Relaxed structures: InAs/In0.75Al0.0625Ga0.1875As on InAs(001)

Each layer is strained to the substrate's lattice, and an alloy is one quasirandom cell.

A superlattice of the two layers (Al2As48Ga5In41), relaxed in r2SCAN:
96
Lattice="8.6069 0 0 0 8.6069 0 0 0 35.8392" pbc="T T T"
In 4.343 0.006 0.748
In 8.565 0.006 0.694
In 8.564 4.299 0.74
In 4.344 4.299 0.758
As 2.138 0.003 2.206
As 2.146 4.303 2.225
As 6.469 0.005 2.296
As 6.46 4.3 2.316
In 2.148 2.148 3.759
In 6.461 2.148 3.823
In 2.148 6.46 3.755
In 6.461 6.461 3.815
As 0.019 2.152 5.32
As 4.288 2.151 5.313
As 0.018 6.457 5.316
As 4.289 6.458 5.309
In 0.011 0 6.842
In 4.297 0 6.84
In 0.011 4.305 6.843
In 4.298 4.305 6.841
As 2.154 0 8.371
As 6.458 0.001 8.358
As 2.153 4.304 8.377
As 6.459 4.304 8.363
In 2.151 2.148 9.896
In 6.462 2.149 9.892
In 2.151 6.46 9.896
In 6.462 6.46 9.892
As 0.005 2.14 11.43
As 4.305 2.148 11.411
As 0.005 6.469 11.429
As 4.305 6.461 11.41
In 4.301 0 12.941
In 0.011 4.305 12.936
In 4.299 4.305 12.925
In 0.01 0 12.986
As 6.454 4.306 14.432
As 2.179 -0.001 14.512
As 2.16 4.305 14.465
As 6.436 8.605 14.482
In 2.184 2.174 16.019
In 6.432 2.175 15.972
In 2.184 6.435 16.024
In 6.432 6.433 15.98
As 8.588 2.153 17.47
As 8.59 6.455 17.481
As 4.333 2.26 17.573
As 4.331 6.348 17.584
In 4.347 0.005 18.986
In 8.556 0.006 18.987
Al 4.339 4.298 18.998
In 8.564 4.298 18.988
As 2.248 4.289 20.333
As 2.148 0.015 20.416
As 6.358 4.299 20.496
As 6.45 0.005 20.583
In 2.164 2.172 21.907
Ga 6.433 2.169 21.889
In 2.162 6.436 21.852
Ga 6.432 6.438 21.869
As 8.504 6.444 23.246
As 4.417 2.15 23.327
As 8.486 2.16 23.297
As 4.397 6.455 23.274
In 4.362 4.327 24.817
In 8.544 4.326 24.809
In 4.359 8.582 24.824
In 8.541 8.581 24.816
As 2.156 -0.001 26.279
As 2.149 4.304 26.251
As 6.454 4.402 26.406
As 6.441 8.5 26.434
In 2.176 2.168 27.801
In 6.439 2.163 27.818
In 2.17 6.439 27.799
Ga 6.436 6.432 27.824
As 8.5 6.454 29.193
As 8.604 2.148 29.284
As 4.41 6.356 29.279
As 4.315 2.251 29.369
Al 4.354 4.323 30.741
In 8.549 4.325 30.749
In 4.359 8.585 30.747
In 8.54 8.58 30.754
As 2.253 4.332 32.062
As 2.148 8.586 32.16
As 6.351 4.307 32.265
As 6.445 8.604 32.365
In 2.168 2.18 33.593
Ga 6.428 2.175 33.649
In 2.17 6.431 33.644
Ga 6.428 6.433 33.655
As 8.513 2.177 35.009
As 8.504 6.433 35.029
As 4.389 2.157 35.058
As 4.4 6.452 35.08
